Crystal record: MgHf3C (Pm-3m)

MgHf3C was derived from MgZr3N (Pm-3m; itself a constructed crystal) by replacing N by C, then replacing Zr by Hf.

Method
The geometry is from r2SCAN (VASP, 520 eV cutoff) under symmetry constraints. Single-point runs followed with the hybrid HSE06 (VASP). Values from PBEsol (GPAW) and the machine-learned potential PET-MAD-S 1.6 follow a separate relaxation.

Computing times, on virtual CPUs of a shared AMD EPYC server
Method | k-points | One run
r2SCAN (VASP) | 8×8×8 | not given
PBEsol (GPAW) | 8×8×8 | 75 s on 2 CPUs
SCAN (VASP) | 8×8×8 | not given
MS-PBEl (VASP) | 8×8×8 | not given
HSE06 (VASP) | 8×8×8 | not given
PET-MAD-S 1.6 | n/a | under 1 s on 1 CPU
One run is the wall time to compute the 5-atom cell from scratch, at fixed geometry with those k-points, plus any analysis of its bands, orbitals and charges, which differs between methods. HSE06 (VASP) takes its exact exchange from every second k-point along each axis.

The formation energy's elemental references include diamond-cubic C. Optical values are for the mean permittivity over polarisations, from direct transitions, broadened by 0.1 eV or more, and lack excitons, local fields and phonons. They have a k-mesh of their own (22×22×22), which can leave them a few per cent off. Free electrons have Gaussian fillings of 0.2 eV here, and an assumed damping of 0.1 eV. In tests on known metals, the reflectance of orange or red light was typically 5 points off, but up to 30 in coloured ones such as copper and gold. In tests on known crystals, the index and extinction at 193 nm were typically 0.1 off, and at times 0.6. HSE06 tends to make a metal's bands too wide and its moments too large, so a GGA is often nearer to measurement. The density of states is a broadened average over interpolated bands, and can be 20% or more from the value at the Fermi level itself.

Structure
The crystal is cubic (Pm-3m). Its primitive cell in extended XYZ format, in Å:
5
Lattice="4.5134 0 0 0 4.5134 0 0 0 4.5134" pbc="T T T"
C 2.257 2.257 2.257
Mg 0 0 0
Hf 0 2.257 2.257
Hf 2.257 0 2.257
Hf 2.257 2.257 0

Properties
Formation energy (eV/atom): r2SCAN gives −0.404, PBEsol gives −0.334, PET-MAD-S 1.6 gives −0.362
Volume per atom (Å³): r2SCAN gives 18.39, PBEsol gives 18.23, PET-MAD-S 1.6 gives 18.50
Reflectance at 589 nm (%): r2SCAN gives 46.6, PBEsol gives 41.4
Refractive index at 589 nm: r2SCAN gives 3.35, PBEsol gives 3.36
Extinction coefficient at 193 nm: r2SCAN gives 1.48, PBEsol gives 2.14
Bulk modulus (GPa): PET-MAD-S 1.6 gives 121
Density of states at E_F (states/eV per atom): r2SCAN gives 0.40, HSE06 gives 0.33, PBEsol gives 0.44
Shear modulus (GPa): PET-MAD-S 1.6 gives 85
Debye temperature from elasticity (K): PET-MAD-S 1.6 gives 358

It has no band gap in r2SCAN, and the states at the Fermi level are mainly Hf d. It has none in HSE06 either.

Stability
At 0 K, PBEsol finds no imaginary vibration at the zone centre.